Relaxed surfaces of Cd4Te6I2Hg3 (P3m1)

Miller indices refer to the conventional cell with roughly a = 9.2 Å, c = 15.1 Å. A slab's termination, or an adsorbate's site, needn't be the most stable one. Unless it was free, the lattice is the bulk crystal's, which may come from another functional.

A (11-20) slab (24 Cd, 18 Hg, 12 I and 36 Te atoms), relaxed in r2SCAN:
90
Lattice="15.0646 0 0 0 15.9119 0 0 0 28.7228" pbc="T T F"
Te 3.15 12.053 7.246
Te 10.526 12.126 7.221
Te 6.931 9.066 7.289
Te 14.485 9.109 7.26
Hg 11.91 9.873 7.799
Cd 4.364 9.715 8.026
Cd 7.933 11.525 8.112
Hg 0.55 11.591 8.066
Hg 11.649 13.07 9.63
Te 10.549 8.088 9.687
Cd 4.11 13.169 9.674
Te 6.894 13.486 9.748
Te 14.415 13.46 9.743
I 10.651 15.877 9.726
I 6.865 5.27 9.777
I 14.323 5.266 9.753
Te 2.937 8.028 9.77
I 3.048 15.857 9.759
Cd 7.634 8.225 9.854
Hg 14.919 8.407 9.855
Cd 4.157 5.685 10.479
Cd 11.661 5.71 10.461
Hg 0.084 11.65 11.668
Te 7.004 1.14 11.769
Te 14.555 1.096 11.766
Cd 7.569 11.741 11.785
Cd 4.24 1.237 12.023
Cd 4.152 9.346 12.014
Hg 11.666 9.464 11.966
Te 2.983 11.905 12.009
Te 10.467 11.974 12.022
Hg 11.801 1.111 12.121
Te 2.96 3.823 12.068
Te 10.532 3.793 12.051
Cd 7.612 3.762 12.393
Te 6.899 9.11 12.364
Te 14.398 9.092 12.429
Hg 14.955 3.681 12.511
Te 10.508 0.015 14.361
Te 3.1 0.068 14.361
Cd 7.59 0.389 14.361
Hg 0.207 0.482 14.361
Cd 4.176 4.935 14.361
Hg 11.669 4.93 14.361
Te 6.887 5.559 14.361
Te 14.398 5.609 14.361
I 3.025 7.843 14.361
I 10.543 7.872 14.361
Cd 11.377 13.249 14.361
I 14.283 13.24 14.361
Cd 3.672 13.255 14.361
I 6.738 13.25 14.361
Hg 14.955 3.681 16.212
Cd 7.612 3.762 16.33
Te 14.398 9.092 16.294
Te 6.899 9.11 16.358
Hg 11.801 1.111 16.602
Cd 4.24 1.237 16.699
Te 2.96 3.823 16.655
Te 10.532 3.793 16.672
Cd 4.152 9.346 16.709
Te 2.983 11.905 16.713
Te 10.467 11.974 16.7
Hg 11.666 9.464 16.757
Cd 7.569 11.741 16.938
Te 7.004 1.14 16.954
Te 14.555 1.096 16.957
Hg 0.084 11.65 17.055
Cd 4.157 5.685 18.243
Cd 11.661 5.71 18.261
I 6.865 5.27 18.946
Cd 7.634 8.225 18.869
Hg 14.919 8.407 18.868
I 14.323 5.266 18.97
Te 2.937 8.028 18.953
Te 10.549 8.088 19.036
Cd 4.11 13.169 19.049
Te 6.894 13.486 18.975
Te 14.415 13.46 18.98
I 3.048 15.857 18.964
I 10.651 15.877 18.997
Hg 11.649 13.07 19.092
Cd 7.933 11.525 20.61
Cd 4.364 9.715 20.697
Hg 0.55 11.591 20.657
Hg 11.91 9.873 20.924
Te 6.931 9.066 21.434
Te 14.485 9.109 21.462
Te 3.15 12.053 21.477
Te 10.526 12.126 21.501

A (11-21) slab (24 Cd, 18 Hg, 12 I and 36 Te atoms), relaxed in r2SCAN with the first 51 atoms held:
90
Lattice="15.9119 0 0 7.956 15.7493 0 0 0 30.2862" pbc="T T F"
Te 14.748 13.267 11.584
Hg 20.145 13.976 11.632
I 2.652 5.171 11.811
Te 10.301 5.326 11.858
Cd 15.526 5.971 12.054
Te 6.792 13.102 12.122
Hg 12.189 13.718 12.477
Te 4.001 0.879 12.944
Te 11.957 0.902 12.869
Te 15.9 8.739 12.898
I 7.956 8.807 12.919
Cd 14.526 2.068 13.156
Cd 18.564 9.618 13.166
Hg 10.81 9.904 13.254
Cd 6.57 2.007 13.356
Te 6.784 4.734 13.8
Cd 12.127 5.399 13.932
I 18.564 12.382 14.009
Te 10.283 12.515 14.05
Te 14.739 4.578 14.309
Hg 15.402 13.177 14.252
Cd 4.171 5.204 14.571
Te 7.91 0.221 15.103
I 15.912 0.248 15.112
Te 11.94 8.072 15.086
Te 19.896 8.066 15.105
Cd 10.608 0.939 15.322
Hg 14.485 9.285 15.283
Cd 2.772 1.367 15.453
Hg 6.529 9.183 15.618
Te 6.792 11.927 15.977
Hg 12.189 12.636 16.026
I 10.608 3.832 16.204
Te 2.345 3.986 16.251
Cd 7.57 4.631 16.448
Te 14.748 11.763 16.516
Hg 20.145 12.378 16.871
Te 7.944 7.399 17.292
I 15.912 7.468 17.313
Te 11.957 15.312 17.262
Te 19.913 15.289 17.338
Cd 6.57 0.728 17.55
Cd 10.608 8.278 17.56
Hg 18.766 8.564 17.647
Cd 14.526 0.667 17.749
Te 14.739 3.394 18.194
Cd 4.171 4.059 18.325
I 10.608 11.042 18.403
Te 18.239 11.175 18.443
Hg 7.446 11.837 18.645
Te 6.784 3.239 18.703
Te 22.331 14.029 6.943
Hg 20.427 15.597 8.074
Te 11.656 2.415 8.414
I 15.947 10.103 8.653
Te 14.638 5.99 9.44
Cd 14.056 3.3 9.505
Hg 6.855 13.501 9.459
Hg 18.406 11.287 9.647
Te 18.294 13.976 9.653
Cd 12.232 6.854 10.568
Te 19.806 9.129 10.632
Te 11.762 9.608 10.625
Te 15.716 1.344 10.663
I 7.874 1.643 10.798
Cd 10.575 2.634 11.042
Hg 14.348 10.479 11.179
Cd 2.098 2.42 11.645
Hg 5.911 10.573 11.639
Cd 12.072 4.089 18.849
Cd 2.318 0.269 19.274
Hg 6.382 8.288 19.419
Te 4.032 6.726 19.493
Te 7.935 14.629 19.522
I 15.843 14.697 19.46
Te 11.656 6.774 19.695
Hg 14.355 6.955 19.744
Cd 18.52 15.653 19.802
Te 10.26 2.659 20.54
Hg 19.984 11.629 20.584
I 2.741 2.63 20.715
Cd 15.738 3.545 20.802
Te 6.68 10.542 20.921
Cd 18.087 7.496 21.391
Cd 22.12 15.304 21.595
Te 19.678 14.109 21.905
Cd 12.429 2.359 22.011
Te 15.779 6.146 21.961
I 18.632 9.788 22.777
Te 14.86 1.887 22.995

A (10-10) slab (16 Cd, 12 Hg, 8 I and 24 Te atoms), relaxed in r2SCAN with the first 30 atoms held:
60
Lattice="9.1868 0 0 0 15.0646 0 0 0 27.9648" pbc="T T F"
Hg 2.739 0.112 10.913
Hg 6.448 0.112 10.913
Cd 2.631 7.643 10.975
Cd 6.556 7.643 10.975
Te 2.336 3.032 11.145
Te 6.851 3.032 11.145
Te 2.307 10.536 11.162
Te 6.88 10.536 11.162
Hg 4.593 11.755 12.292
Cd 4.593 4.231 12.374
Cd 0 3.783 12.494
I 0 6.807 12.494
Cd 0 11.455 12.494
I 0 14.345 12.494
Te 4.593 6.969 12.801
Te 4.593 14.484 12.819
I 4.593 3.061 15.146
I 4.593 10.608 15.146
Te 0 3.032 15.191
Te 0 10.536 15.157
Cd 0 7.643 15.532
Hg 0 0.112 15.656
Te 2.563 6.969 16.318
Te 6.624 6.969 16.318
Te 2.578 14.484 16.31
Te 6.609 14.484 16.31
Cd 2.192 4.231 16.532
Cd 6.994 4.231 16.532
Hg 2.122 11.755 16.573
Hg 7.065 11.755 16.573
Te 4.593 3.134 6.96
Te 4.593 10.565 6.958
I 0 3.014 7.333
I 0 10.571 7.384
Hg 4.593 0.524 7.849
Cd 4.593 7.939 7.901
Cd 2.43 4.126 8.443
Cd 6.757 4.126 8.443
Te 2.063 6.91 8.394
Te 7.124 6.91 8.394
Hg 2.535 11.686 8.43
Hg 6.652 11.686 8.43
Te 2.078 14.443 8.385
Te 7.108 14.443 8.385
Cd 2.005 7.653 18.913
Cd 7.182 7.653 18.913
Hg 1.845 15.043 18.853
Hg 7.342 15.043 18.853
Te 2.243 3.047 19.173
Te 6.944 3.047 19.173
Te 2.248 10.58 19.228
Te 6.939 10.58 19.228
Cd 4.593 4.338 19.688
Cd 4.593 11.884 19.736
Cd 0 4.533 19.873
Hg 0 12.011 20.079
I 4.593 7.012 20.534
I 4.593 14.498 20.609
Te 0 7.098 20.787
Te 0 14.662 20.863

A (01-11) slab (16 Cd, 12 Hg, 8 I and 24 Te atoms), relaxed in r2SCAN with the first 30 atoms held:
60
Lattice="9.1868 0 0 -4.5934 17.0364 0 0 0 29.8919" pbc="T T F"
Te 2.015 0.03 11.718
Te 7.171 0.03 11.718
I 0 8.496 11.93
Te 4.593 8.782 12.126
Te 2.336 4.528 12.5
Te 6.851 4.528 12.5
Te 0 13.038 12.543
I 4.593 13.096 12.499
Cd 4.593 6.162 13.026
Hg -2.122 14.776 13.226
Hg 2.122 14.776 13.226
Cd 0 5.822 13.342
Hg 2.739 1.837 13.658
Hg 6.448 1.837 13.658
Cd 0 10.654 14.225
Te -2.563 10.425 15.236
Te 2.563 10.425 15.236
I 0 1.841 15.444
Te 4.593 2.115 15.667
I 4.593 6.422 16.024
Te -2.287 14.887 16.045
Te 2.287 14.887 16.045
Te 0 6.418 16.078
Hg 0 16.492 16.475
Cd 2.192 8.104 16.704
Cd 6.994 8.104 16.704
Cd 4.593 16.322 16.794
Cd -1.963 12.241 17.231
Cd 1.963 12.241 17.231
Hg 0 4.053 17.852
Cd 4.581 6.448 8.127
Te 1.955 6.638 8.335
Te 7.206 6.642 8.327
I -0.028 15.205 8.555
Te -2.16 11.132 8.745
Te 2.17 11.133 8.745
Te 4.594 2.678 8.785
I -0.004 2.594 9.089
Hg 4.598 11.87 9.642
Cd 2.352 4.137 9.652
Cd 6.83 4.142 9.652
Cd 0.004 12.66 9.732
Cd 2.553 8.728 10.171
Cd 6.633 8.728 10.172
Hg 4.593 0.466 10.552
Te 2.629 3.774 18.758
Te 6.56 3.768 18.762
I 4.59 12.216 18.972
Te -0.001 12.386 19.216
Cd 4.601 9.459 19.415
Hg 1.995 1.223 19.452
Hg 7.206 1.219 19.456
Cd 0.005 9.681 19.534
Te 2.265 8.03 19.589
Te 6.934 8.028 19.59
Te 4.602 16.45 19.719
I 0.009 16.779 19.79
Hg 1.634 5.032 20.934
Hg 7.558 5.026 20.937
Te 0.004 5.708 22.923
